Relaxed structures from a DFT study of an O vacancy holding one H in amorphous In-Ga-Zn oxide (In:Ga:Zn = 3:2:1)

They can include metastable forms and reference structures, such as a clean host or a free molecule. Learned potentials proposed many of the starting structures, and made any amorphous part.

A periodic cell (Ga24HIn36O101Zn12, charge +1), relaxed in r2SCAN:
174
Lattice="13.0718 0 0 0 13.0718 0 0 0 13.0718" pbc="T T T"
O 6.142 2.206 0.001
In 2.206 12.656 0.242
O 9.003 1.515 0.341
O 3.613 2.727 0.328
O 2.267 10.544 0.324
In 12.606 2.631 0.396
O 9.48 6.631 0.382
O 4.416 12.993 0.372
O 11.009 3.889 0.511
Ga 11.085 5.714 0.545
Ga 5.933 8.888 0.453
Zn 9.713 8.532 0.606
O 7.806 9.183 0.666
Zn 9.163 3.403 0.775
O 6.523 6.129 0.875
Ga 4.817 1.58 1.162
Ga 2.312 3.717 1.216
O 2.895 5.576 1.238
Ga 1.1 9.406 1.181
O 11.744 0.891 1.252
Ga 5.502 11.788 1.344
O 7.258 12.296 1.414
H 1.072 7.719 1.642
O 12.674 10.502 1.656
O 1.946 0.17 2.241
O 0.579 3.236 2.161
O 11.699 6.096 2.235
O 5.636 8.826 2.279
O 8.607 4.003 2.534
O 9.842 9.015 2.548
O 4.304 11.229 2.554
In 7.168 5.477 2.747
O 5.106 1.167 2.918
O 2.998 3.432 2.972
In 7.657 9.081 3.031
O 1.948 9.743 2.959
Ga 11.432 0.654 3.057
O 10.297 12.295 3.055
Zn 8.309 12.674 3.06
Ga 4.019 9.349 3.164
In 11.236 10.385 3.239
In 1.157 11.674 3.356
In 12.583 4.611 3.459
In 3.374 5.585 3.474
O 8.311 7.007 3.462
O 3.273 7.637 3.525
O 11.037 2.412 3.619
In 1.462 1.883 3.653
O 5.447 4.88 3.693
In 10.502 7.178 3.669
Ga 9.248 2.865 3.796
O 8.157 1.379 3.899
O 7.644 11.046 3.88
In 1.18 7.947 3.988
O 12.993 0.476 4.063
O 1.231 5.811 4.109
O 12.186 8.504 4.098
In 4.262 12.474 4.183
In 4.551 2.744 4.272
O 12.631 11.123 4.646
O 3.104 1.277 4.837
O 11.228 5.457 4.814
O 4.419 10.039 4.826
O 0.292 3.261 5.061
O 7.285 8.839 5.169
O 2.37 11.726 5.156
O 3.499 4.568 5.426
Zn 8.037 7.151 5.618
Ga 7.875 10.586 5.646
O 9.451 3.11 5.66
In 11.513 2.439 5.836
O 9.913 7.538 5.832
In 7.571 1.666 5.876
O 5.816 2.885 5.914
Zn 12.591 9.58 5.918
Zn 2.808 9.92 5.927
Ga 12.699 12.587 5.936
In 1.496 4.78 6.033
In 5.507 5.127 6.006
O 1.34 8.662 6.046
Zn 5.519 9.023 6.012
O 11.057 0.401 6.138
O 7.542 5.405 6.081
O 4.966 12.831 6.146
O 9.62 10.446 6.217
O 5.044 7.159 6.251
O 7.872 12.666 6.35
Ga 11.346 6.399 6.426
In 2.844 0.102 6.66
O 0.815 0.702 6.752
O 13.04 5.753 7.079
O 11.934 8.195 7.204
O 6.671 10.448 7.247
O 12.514 11.172 7.187
In 8.766 4.346 7.329
In 9.845 12.222 7.286
Ga 6.257 12.253 7.29
O 3.914 9.252 7.488
In 9.974 8.849 7.638
O 8.03 2.431 7.772
O 10.423 5.508 7.812
O 11.934 2.694 7.932
O 2.025 3.957 7.886
Ga 4.199 7.307 7.862
In 0.715 7.675 7.964
O 4.89 5.253 8.141
O 3.135 1.494 8.196
In 0.918 2.174 8.253
In 4.03 3.336 8.341
O 2.522 6.754 8.341
O 8.115 8.098 8.314
O 2.95 11.962 8.463
O 6.543 0.021 8.888
Ga 3.668 10.345 8.942
O 10.351 10.614 8.883
O 9.376 0.211 9.006
In 11.947 4.743 9.027
Ga 12.175 11.092 8.986
Ga 7.002 1.79 9.133
O 8.095 4.978 9.338
In 6.731 9.3 9.263
O 5.239 7.648 9.434
In 10.841 1.529 9.55
O 5.737 3.056 9.502
O 12.207 12.864 9.561
O 0.065 6.527 9.707
Zn 8.879 6.844 9.678
Ga 2.995 0.29 9.76
In 1.921 5.327 9.796
In 6.131 5.681 9.831
O 10.435 7.92 9.834
O 5.257 10.667 9.85
O 13.003 9.74 9.917
Zn 8.072 12.24 9.949
O 10.455 3.54 10.03
O 1.338 1.186 10.091
O 0.414 3.714 10.055
O 2.715 9.264 10.065
O 3.055 3.536 10.46
Ga 8.774 3.807 10.649
Zn 9.83 9.662 10.591
O 4.477 0.908 10.699
O 8.025 2.091 10.694
O 8.044 10.387 10.666
Zn 3.809 7.973 10.889
O 7.476 6.956 11.085
In 12.181 7.974 11.059
Ga 13.06 0.293 11.175
O 2.8 12.07 11.229
Ga 1.549 2.816 11.308
In 1.496 10.296 11.368
In 5.034 12.09 11.419
In 4.819 2.851 11.479
O 2.754 6.355 11.496
O 5.423 4.853 11.583
O 11.5 1.317 11.657
O 7.155 12.735 11.662
O 0.144 11.831 12.156
O 8.39 4.362 12.325
O 10.832 9.272 12.268
Ga 7.539 1.318 12.356
O 12.308 6.311 12.409
O 1.056 1.395 12.537
O 0.743 8.567 12.452
Ga 7.871 6.106 12.649
O 4.746 7.942 12.576
O 1.165 4.06 12.771
In 8 11.132 12.833
O 10.006 11.848 12.779
O 5.71 10.656 12.912
Ga 10.479 0.506 13.04
In 4.537 5.945 13.034
In 1.24 6.457 12.967
Zn 11.726 10.864 13.01

A periodic cell (Ga24HIn36O101Zn12, charge +1), relaxed in HSE06:
174
Lattice="13.0718 0 0 0 13.0718 0 0 0 13.0718" pbc="T T T"
In 2.196 12.681 0.244
O 8.996 1.526 0.304
O 3.602 2.709 0.328
O 2.272 10.589 0.324
In 12.616 2.637 0.425
O 9.504 6.623 0.358
O 4.409 12.988 0.387
O 11.028 3.899 0.482
Ga 11.117 5.721 0.525
Ga 5.946 8.907 0.452
Zn 9.708 8.528 0.592
O 7.812 9.205 0.658
Zn 9.185 3.407 0.769
O 6.548 6.081 0.88
O 11.718 0.913 1.247
Ga 4.816 1.577 1.156
Ga 2.324 3.723 1.215
O 2.943 5.558 1.246
Ga 1.097 9.459 1.165
Ga 5.497 11.783 1.349
O 7.254 12.272 1.429
H 1.114 7.666 1.614
O 12.657 10.508 1.646
O 0.576 3.236 2.181
O 11.709 6.085 2.224
O 1.939 0.151 2.251
O 5.656 8.831 2.275
O 8.607 3.978 2.541
O 9.854 8.998 2.549
O 4.336 11.225 2.593
In 7.178 5.453 2.755
O 5.085 1.182 2.915
O 1.924 9.73 2.934
O 2.99 3.431 2.974
In 7.672 9.062 3.033
Ga 11.441 0.632 3.051
O 10.317 12.271 3.055
Zn 8.323 12.644 3.075
Ga 4.037 9.335 3.168
In 11.251 10.37 3.227
O 8.324 6.989 3.447
In 1.164 11.664 3.377
In 12.604 4.63 3.462
In 3.386 5.585 3.474
O 3.265 7.63 3.483
O 11.029 2.368 3.639
In 1.45 1.875 3.65
O 5.448 4.903 3.696
In 10.52 7.177 3.652
Ga 9.252 2.841 3.801
O 8.164 1.361 3.906
O 7.689 11.003 3.893
In 1.192 7.935 3.978
O 12.997 0.462 4.061
O 1.246 5.805 4.11
O 12.204 8.496 4.077
In 4.231 12.524 4.162
In 4.535 2.755 4.264
O 12.631 11.114 4.644
O 3.092 1.287 4.832
O 11.234 5.474 4.785
O 4.4 9.984 4.835
O 0.275 3.252 5.053
O 7.273 8.804 5.165
O 2.386 11.727 5.154
O 3.498 4.564 5.419
Zn 8.063 7.126 5.593
O 9.461 3.1 5.666
Ga 7.868 10.536 5.655
In 11.511 2.406 5.835
O 5.838 2.894 5.849
O 9.924 7.54 5.831
In 7.564 1.674 5.863
Zn 12.615 9.564 5.914
Zn 2.812 9.91 5.944
In 1.498 4.736 6.016
In 5.498 5.114 6.023
O 1.353 8.628 6.026
Zn 5.506 8.978 6.007
Ga 12.715 12.562 5.956
O 7.527 5.405 6.107
O 4.952 12.825 6.12
O 11.08 0.372 6.18
O 5.006 7.132 6.277
O 9.599 10.442 6.253
O 7.864 12.689 6.344
Ga 11.342 6.387 6.408
In 2.857 0.106 6.665
O 0.834 0.692 6.746
O 13.049 5.739 7.031
O 11.942 8.179 7.196
O 6.659 10.458 7.228
O 12.615 11.14 7.195
In 8.758 4.341 7.328
In 9.806 12.228 7.284
Ga 6.252 12.263 7.261
O 3.902 9.246 7.519
In 9.994 8.846 7.65
O 7.984 2.45 7.755
O 10.441 5.462 7.778
O 11.953 2.672 7.926
O 1.99 3.951 7.885
Ga 4.192 7.302 7.895
In 0.716 7.6 7.903
O 3.135 1.508 8.197
In 0.922 2.158 8.243
O 4.889 5.248 8.158
O 8.125 8.145 8.338
In 3.969 3.374 8.409
O 2.52 6.761 8.411
O 2.975 11.98 8.468
O 6.532 0.037 8.857
O 10.382 10.624 8.86
O 9.38 0.21 9.003
In 11.94 4.716 9.012
Ga 3.673 10.357 8.958
Ga 12.198 11.097 8.974
Ga 6.959 1.808 9.115
O 8.091 4.987 9.334
In 6.727 9.329 9.259
O 5.251 7.652 9.448
In 10.852 1.51 9.535
O 5.697 3.057 9.512
O 12.229 12.871 9.544
O 0.027 6.529 9.674
Zn 8.858 6.878 9.699
Ga 2.995 0.308 9.762
In 6.13 5.682 9.842
O 10.437 7.931 9.828
In 1.872 5.363 9.864
O 5.266 10.688 9.853
Zn 8.04 12.271 9.949
O 10.439 3.513 9.988
O 12.991 9.774 9.969
O 1.336 1.212 10.093
O 0.4 3.748 10.077
O 2.745 9.309 10.12
O 3.029 3.564 10.481
Ga 8.77 3.798 10.626
Zn 9.838 9.688 10.571
O 4.472 0.916 10.712
O 7.989 2.1 10.67
O 8.047 10.41 10.657
Zn 3.814 7.978 10.91
In 12.185 7.994 11.047
O 7.471 6.929 11.103
Ga 13.057 0.302 11.17
O 2.791 12.1 11.234
Ga 1.524 2.833 11.319
In 1.491 10.326 11.378
In 5.016 12.099 11.43
In 4.798 2.858 11.489
O 2.717 6.39 11.536
O 11.489 1.304 11.634
O 5.382 4.862 11.575
O 7.135 12.746 11.671
O 0.141 11.853 12.16
Ga 7.526 1.339 12.334
O 8.407 4.347 12.307
O 10.825 9.277 12.253
O 12.345 6.351 12.413
O 1.037 1.402 12.537
O 0.729 8.623 12.48
O 4.776 7.933 12.591
Ga 7.89 6.081 12.655
O 1.16 4.054 12.796
In 7.995 11.153 12.831
O 9.993 11.861 12.783
O 5.702 10.665 12.912
Ga 10.473 0.518 13.022
In 1.251 6.526 13.03
Zn 11.717 10.87 12.989
O 6.128 2.208 13.063
In 4.564 5.952 13.055

A periodic cell (Ga24HIn36O101Zn12, charge -1), relaxed in r2SCAN:
174
Lattice="13.0718 0 0 0 13.0718 0 0 0 13.0718" pbc="T T T"
O 8.953 1.555 0.262
O 3.467 2.721 0.347
In 4.715 5.859 0.263
O 9.588 6.676 0.341
O 2.227 10.563 0.349
In 2.238 12.676 0.256
In 12.555 2.566 0.373
Ga 5.978 8.864 0.439
O 4.434 13.017 0.379
O 10.996 3.878 0.548
Ga 11.136 5.696 0.512
Zn 9.758 8.566 0.592
O 7.852 9.21 0.64
Zn 9.138 3.434 0.752
O 6.775 6.279 0.91
O 11.672 0.847 1.221
Ga 4.737 1.646 1.153
Ga 2.143 3.719 1.221
Ga 1.072 9.443 1.251
Ga 5.537 11.816 1.334
O 7.289 12.315 1.397
O 1.776 5.548 1.547
O 12.666 10.587 1.665
H 0.888 7.945 1.842
O 0.527 3.1 2.169
O 11.785 6.161 2.168
O 2.01 0.199 2.267
O 5.688 8.899 2.271
O 8.571 3.985 2.525
O 9.883 9.015 2.535
O 4.355 11.295 2.569
In 7.177 5.498 2.783
O 5.088 1.257 2.905
In 3.478 5.748 2.92
Ga 11.435 0.628 3.042
O 2.99 3.551 3.014
In 7.701 9.075 3.019
O 2.005 9.86 3.019
Zn 8.341 12.658 3.045
O 10.313 12.264 3.071
Ga 4.064 9.443 3.162
In 11.269 10.379 3.26
In 12.885 4.798 3.357
O 3.332 7.733 3.449
In 1.175 11.736 3.392
O 8.371 7.009 3.479
O 11.025 2.35 3.611
In 10.571 7.176 3.632
In 1.484 1.912 3.684
Ga 9.26 2.85 3.763
O 5.426 4.981 3.781
O 8.198 1.347 3.875
O 7.691 11.036 3.869
In 1.269 8.009 3.994
O 13.004 0.49 4.055
O 12.236 8.527 4.102
O 1.462 5.888 4.245
In 4.259 12.58 4.162
In 4.553 2.831 4.304
O 11.392 5.489 4.73
O 12.646 11.15 4.663
O 3.127 1.306 4.845
O 4.462 10.092 4.84
O 0.357 3.321 5.022
O 7.31 8.846 5.165
O 2.397 11.771 5.185
O 9.469 3.142 5.624
Zn 8.105 7.181 5.61
Ga 7.905 10.595 5.641
In 11.557 2.487 5.758
O 5.976 2.887 5.838
O 9.981 7.532 5.795
In 7.65 1.647 5.862
O 3.65 4.173 5.886
Zn 12.637 9.599 5.917
Zn 2.855 9.969 5.943
Ga 12.702 12.618 5.944
In 1.6 4.797 6.046
In 5.541 5.215 5.98
Zn 5.539 9.041 6.007
O 11.064 0.431 6.144
O 7.572 5.458 6.096
O 1.384 8.713 6.055
O 4.985 12.867 6.137
O 4.981 7.209 6.215
O 9.651 10.442 6.212
O 7.91 12.647 6.345
Ga 11.414 6.391 6.375
In 2.861 0.127 6.68
O 0.824 0.735 6.739
O 0.004 5.761 7.058
O 11.974 8.206 7.181
O 6.688 10.461 7.233
O 12.531 11.193 7.185
In 8.772 4.342 7.313
In 9.889 12.213 7.295
Ga 6.269 12.264 7.267
O 3.931 9.287 7.514
In 10.02 8.84 7.62
O 8.078 2.422 7.781
O 10.439 5.513 7.754
O 11.922 2.703 7.865
Ga 4.221 7.323 7.882
In 4.03 3.422 7.997
O 1.954 4.005 7.952
In 0.739 7.687 7.965
O 3.13 1.544 8.184
O 4.933 5.375 8.153
In 0.909 2.189 8.268
O 2.535 6.768 8.333
O 8.133 8.128 8.266
O 2.979 11.983 8.484
O 6.538 0.067 8.845
O 10.397 10.607 8.871
O 9.399 0.197 9.012
In 11.951 4.739 8.983
Ga 3.697 10.359 8.981
Ga 12.22 11.074 8.983
Ga 6.909 1.86 9.073
O 8.073 4.996 9.306
In 6.748 9.318 9.252
O 5.607 3.09 9.361
O 5.264 7.713 9.448
In 10.863 1.541 9.49
O 12.218 12.862 9.518
Zn 8.891 6.843 9.604
O 0.056 6.504 9.672
Ga 3.024 0.33 9.757
In 1.912 5.285 9.776
O 10.438 7.938 9.784
O 0.008 9.676 9.83
O 5.306 10.734 9.827
In 6.117 5.738 9.874
Zn 8.032 12.299 9.931
O 10.414 3.531 9.963
O 0.332 3.621 10.018
O 1.338 1.146 10.08
O 2.809 9.275 10.149
O 2.975 3.514 10.475
Ga 8.746 3.815 10.607
Zn 9.829 9.678 10.563
O 8.055 10.427 10.633
O 4.495 0.934 10.711
O 7.888 2.156 10.664
O 7.546 7.004 11.049
Zn 3.82 7.886 10.96
In 12.181 7.97 11.014
Ga 13.045 0.244 11.159
O 2.813 12.074 11.242
Ga 1.501 2.75 11.291
In 4.751 2.938 11.406
O 2.68 6.337 11.44
In 1.511 10.258 11.392
In 5.021 12.101 11.428
O 11.474 1.294 11.622
O 5.428 4.906 11.618
O 7.133 12.763 11.655
O 0.077 11.725 12.038
O 10.846 9.286 12.22
Ga 7.447 1.372 12.327
O 8.437 4.41 12.285
O 12.252 6.25 12.266
O 1.008 1.259 12.53
O 0.715 8.537 12.473
Ga 7.991 6.177 12.611
O 4.862 7.841 12.566
O 1.026 3.91 12.694
In 7.989 11.144 12.8
O 9.983 11.846 12.759
In 1.163 6.415 12.857
O 5.715 10.656 12.914
Ga 10.414 0.513 12.989
O 6.053 2.269 13.042
Zn 11.706 10.87 13.018

A periodic cell (Ga24HIn36O101Zn12, charge -1), relaxed in HSE06:
174
Lattice="13.0718 0 0 0 13.0718 0 0 0 13.0718" pbc="T T T"
O 8.946 1.563 0.228
O 3.461 2.741 0.348
In 4.77 5.857 0.27
O 9.615 6.673 0.319
In 2.221 12.682 0.264
In 12.562 2.566 0.391
Ga 5.975 8.894 0.437
O 2.229 10.585 0.359
O 4.419 13.021 0.395
O 11.014 3.887 0.534
Ga 11.166 5.703 0.498
Zn 9.749 8.566 0.579
O 7.848 9.231 0.63
Zn 9.159 3.432 0.751
O 6.818 6.208 0.921
Ga 4.725 1.66 1.14
O 11.648 0.871 1.224
Ga 2.137 3.739 1.217
Ga 1.073 9.467 1.259
Ga 5.533 11.828 1.34
O 7.288 12.3 1.407
O 1.787 5.562 1.527
O 12.657 10.583 1.663
H 0.901 7.949 1.841
O 0.529 3.116 2.181
O 11.793 6.152 2.163
O 2.01 0.181 2.283
O 5.697 8.905 2.267
O 8.584 3.96 2.538
O 9.888 9.005 2.535
O 4.402 11.304 2.617
In 7.197 5.469 2.801
O 5.06 1.289 2.896
In 3.523 5.759 2.855
Ga 11.447 0.605 3.042
O 2.987 3.581 3.015
In 7.706 9.059 3.019
O 2.004 9.865 3.022
O 10.335 12.241 3.069
Zn 8.357 12.629 3.056
Ga 4.068 9.437 3.169
In 11.284 10.364 3.252
In 12.879 4.805 3.368
O 3.32 7.723 3.401
In 1.182 11.73 3.424
O 8.383 6.995 3.469
O 11.027 2.31 3.641
In 10.585 7.183 3.616
In 1.465 1.91 3.676
Ga 9.273 2.827 3.774
O 5.436 5.008 3.791
O 8.214 1.328 3.879
O 7.731 10.997 3.878
In 1.279 7.988 3.971
O 13.011 0.476 4.052
O 12.246 8.525 4.086
In 4.221 12.649 4.134
O 1.441 5.878 4.245
In 4.531 2.857 4.297
O 11.375 5.503 4.705
O 12.642 11.144 4.672
O 3.104 1.333 4.84
O 4.442 10.03 4.852
O 0.338 3.305 5.019
O 7.303 8.816 5.161
O 2.416 11.781 5.19
O 9.484 3.121 5.634
Zn 8.13 7.158 5.589
Ga 7.896 10.552 5.647
In 7.632 1.654 5.841
In 11.559 2.438 5.77
O 5.997 2.907 5.759
O 9.99 7.54 5.801
O 3.653 4.16 5.921
Zn 12.667 9.579 5.913
In 1.6 4.755 6.015
In 5.538 5.204 5.993
O 1.398 8.672 6.026
Zn 5.532 8.998 6.001
Zn 2.855 9.957 5.957
Ga 12.721 12.582 5.983
O 7.562 5.458 6.12
O 4.971 12.878 6.105
O 11.087 0.388 6.19
O 4.959 7.182 6.242
O 9.627 10.445 6.248
O 7.895 12.669 6.335
Ga 11.401 6.375 6.357
In 2.867 0.138 6.683
O 0.833 0.731 6.743
O 0.005 5.741 7.003
O 11.982 8.193 7.179
O 6.673 10.473 7.213
O 12.662 11.152 7.207
Ga 6.255 12.275 7.233
In 8.764 4.332 7.309
In 9.834 12.224 7.299
O 3.918 9.281 7.543
In 10.039 8.843 7.63
O 10.453 5.467 7.725
O 8.026 2.437 7.756
O 11.936 2.674 7.866
Ga 4.22 7.319 7.909
In 0.743 7.598 7.885
In 3.981 3.458 8.046
O 1.919 4.016 7.95
O 3.115 1.558 8.184
O 4.939 5.376 8.177
In 0.914 2.184 8.271
O 8.145 8.176 8.291
O 2.537 6.774 8.382
O 3.008 12 8.487
O 6.526 0.074 8.813
O 10.423 10.624 8.847
O 9.394 0.203 9.017
In 11.941 4.708 8.968
Ga 3.699 10.368 8.997
Ga 12.24 11.078 8.978
Ga 6.877 1.866 9.055
In 6.743 9.347 9.248
O 8.075 5.003 9.301
O 5.569 3.077 9.357
In 10.875 1.518 9.491
O 5.28 7.722 9.457
O 12.228 12.863 9.524
O 0.021 6.491 9.629
Zn 8.876 6.874 9.618
Ga 3.02 0.34 9.76
In 1.87 5.298 9.802
O 10.443 7.951 9.776
O 5.311 10.75 9.835
O 10.401 3.502 9.93
In 6.126 5.75 9.884
O 13.057 9.719 9.909
Zn 7.998 12.322 9.931
O 0.322 3.631 10.02
O 1.335 1.16 10.087
O 2.835 9.316 10.201
O 2.956 3.531 10.476
Zn 9.84 9.704 10.547
O 7.856 2.165 10.642
Ga 8.742 3.805 10.585
O 8.058 10.445 10.627
O 4.484 0.939 10.72
Zn 3.821 7.888 10.976
In 12.187 7.984 10.995
O 7.552 6.976 11.067
Ga 13.046 0.249 11.167
Ga 1.487 2.756 11.295
O 2.808 12.092 11.251
In 4.732 2.946 11.398
O 2.639 6.363 11.435
In 1.507 10.277 11.412
In 5.001 12.11 11.438
O 11.471 1.285 11.616
O 5.408 4.908 11.604
O 7.113 12.772 11.664
O 0.09 11.751 12.07
O 10.841 9.291 12.209
Ga 7.434 1.39 12.308
O 8.463 4.392 12.267
O 12.283 6.285 12.267
O 1.005 1.261 12.537
O 0.713 8.566 12.492
Ga 8.02 6.149 12.616
O 4.899 7.832 12.569
O 1.01 3.892 12.703
In 7.984 11.163 12.8
O 9.974 11.855 12.767
In 1.175 6.481 12.885
O 5.703 10.675 12.919
Ga 10.408 0.521 12.982
O 6.034 2.271 13.023
Zn 11.705 10.869 13.004

A periodic cell (Ga24HIn36O101Zn12, charge +1), relaxed in r2SCAN:
174
Lattice="13.0718 0 0 0 13.0718 0 0 0 13.0718" pbc="T T T"
O 6.164 2.239 0.02
In 1.059 6.658 0.028
In 2.259 12.781 0.245
O 9.008 1.549 0.333
O 2.308 10.695 0.285
O 3.619 2.659 0.369
In 12.635 2.659 0.411
O 9.473 6.653 0.423
Ga 5.977 8.897 0.42
O 4.451 13.002 0.376
O 11.038 3.919 0.514
Ga 11.09 5.746 0.515
Zn 9.715 8.555 0.588
O 7.827 9.218 0.651
Zn 9.191 3.431 0.774
O 6.547 6.163 0.852
Ga 1.05 9.686 1.119
O 11.741 0.922 1.238
Ga 4.877 1.571 1.19
Ga 2.344 3.647 1.282
Ga 5.496 11.767 1.343
O 3.327 5.424 1.444
H 2.637 6.158 1.387
O 7.243 12.303 1.423
O 12.61 10.686 1.66
O 0.595 3.212 2.201
O 11.734 6.129 2.206
O 5.671 8.793 2.248
O 1.988 0.167 2.288
O 8.616 4.021 2.53
O 9.842 9.026 2.538
O 4.288 11.171 2.535
In 7.166 5.49 2.723
O 5.129 1.123 2.943
O 1.821 9.677 2.85
Ga 11.423 0.668 3.038
In 7.672 9.077 3.027
O 3.002 3.393 3.056
Ga 4.065 9.295 3.127
O 10.271 12.325 3.06
Zn 8.288 12.686 3.066
In 11.196 10.417 3.248
In 12.62 4.633 3.441
O 3.242 7.614 3.406
In 1.11 11.681 3.358
O 8.316 7.007 3.464
O 11.043 2.42 3.618
In 10.508 7.178 3.643
In 1.464 1.869 3.706
In 3.481 5.572 3.678
Ga 9.256 2.882 3.788
O 5.514 4.858 3.782
O 8.166 1.396 3.896
O 7.641 11.04 3.878
In 1.165 7.913 3.969
O 12.973 0.467 4.061
O 1.291 5.788 4.147
O 12.191 8.506 4.053
In 4.223 12.447 4.153
In 4.575 2.685 4.316
O 12.596 11.118 4.657
O 11.259 5.472 4.791
O 4.397 9.97 4.798
O 3.114 1.236 4.86
O 0.292 3.257 5.073
O 2.352 11.684 5.128
O 7.269 8.826 5.165
O 3.529 4.495 5.535
Zn 8.054 7.153 5.617
Ga 7.86 10.573 5.643
O 9.467 3.119 5.659
In 11.522 2.433 5.831
O 9.929 7.547 5.809
In 7.624 1.671 5.885
O 5.86 2.849 5.931
Zn 12.604 9.571 5.903
Zn 2.804 9.893 5.915
O 1.348 8.626 6.01
Zn 5.506 8.981 6.007
Ga 12.685 12.575 5.952
In 1.491 4.747 6.072
In 5.57 5.076 6.064
O 7.58 5.424 6.15
O 4.933 12.761 6.126
O 11.054 0.398 6.175
O 4.976 7.112 6.197
O 9.612 10.452 6.204
O 7.861 12.67 6.344
Ga 11.356 6.408 6.411
In 2.837 0.068 6.66
O 0.817 0.703 6.723
O 13.04 5.755 7.077
O 11.946 8.203 7.184
O 6.659 10.45 7.231
O 12.599 11.152 7.192
In 9.809 12.226 7.295
Ga 6.241 12.256 7.275
In 8.816 4.341 7.355
O 3.905 9.236 7.479
In 9.978 8.854 7.622
O 8.068 2.433 7.788
O 10.444 5.537 7.817
Ga 4.192 7.271 7.847
O 11.946 2.71 7.932
O 1.98 3.954 7.936
In 0.728 7.66 7.937
O 4.892 5.266 8.148
O 3.135 1.494 8.182
In 0.909 2.153 8.244
O 8.092 8.111 8.273
In 3.979 3.366 8.384
O 2.523 6.746 8.382
O 2.927 11.962 8.461
O 10.36 10.648 8.849
O 6.524 0.041 8.865
Ga 3.652 10.344 8.925
O 9.364 0.22 9.017
In 11.966 4.763 9.04
Ga 12.183 11.12 8.971
Ga 6.985 1.811 9.118
In 6.713 9.312 9.238
O 8.101 4.994 9.335
O 5.233 7.657 9.413
In 10.835 1.543 9.528
O 5.72 3.066 9.483
O 12.227 12.903 9.518
Zn 8.865 6.867 9.641
Ga 3.003 0.316 9.745
O 0.054 6.585 9.696
In 6.146 5.702 9.812
O 10.393 7.983 9.766
O 5.237 10.68 9.829
In 1.895 5.382 9.908
O 12.988 9.763 9.922
Zn 8.038 12.273 9.943
O 10.44 3.552 9.99
O 1.344 1.229 10.096
O 0.403 3.777 10.136
O 2.682 9.294 10.069
O 3.067 3.563 10.491
Zn 9.787 9.716 10.55
Ga 8.775 3.821 10.644
O 8.005 10.419 10.637
O 4.49 0.924 10.696
O 8.001 2.118 10.688
Zn 3.776 7.985 10.858
In 12.121 8.042 10.998
O 7.487 6.977 11.075
Ga 13.054 0.318 11.158
O 2.799 12.123 11.204
Ga 1.559 2.833 11.331
In 1.484 10.377 11.346
In 5.029 12.095 11.408
In 4.829 2.849 11.491
O 11.502 1.348 11.633
O 5.47 4.837 11.555
O 2.735 6.413 11.575
O 7.14 12.764 11.661
O 0.085 11.835 12.098
O 10.771 9.317 12.226
O 8.428 4.389 12.321
O 12.204 6.373 12.288
Ga 7.545 1.345 12.35
O 1.052 1.369 12.54
O 4.794 7.995 12.507
Ga 7.901 6.13 12.637
O 0.596 8.768 12.591
O 9.977 11.904 12.743
O 1.234 4.008 12.835
In 7.995 11.167 12.825
In 4.598 6.009 12.929
O 5.72 10.667 12.897
Ga 10.485 0.549 13.017
Zn 11.674 10.902 12.959
